Relaxed structures: PdAl2 with Ag on 1 of 7 Pd sites and Bi on 1 of 14 Al sites

The cell and atoms relaxed within their starting symmetry. The learned potential PET-MAD chose the sites of any additives.

The crystal (AgAl13BiPd6), relaxed in r2SCAN:
{"group": "R3", "cell": {"a": 11.22, "c": 10.379}, "sites": [["Ag", "3a", 0, 0, 0.0173], ["Al", "3a", 0, 0, 0.2642], ["Al", "9b", 0.048, 0.237, 0.4165], ["Al", "9b", 0.0547, 0.2524, 0.9171], ["Al", "9b", 0.1372, 0.7152, 0.7509], ["Al", "9b", 0.1388, 0.7164, 0.2439], ["Bi", "3a", 0, 0, 0.7489], ["Pd", "9b", 0.0502, 0.2494, 0.6617], ["Pd", "9b", 0.1413, 0.7117, 0.9998]]}
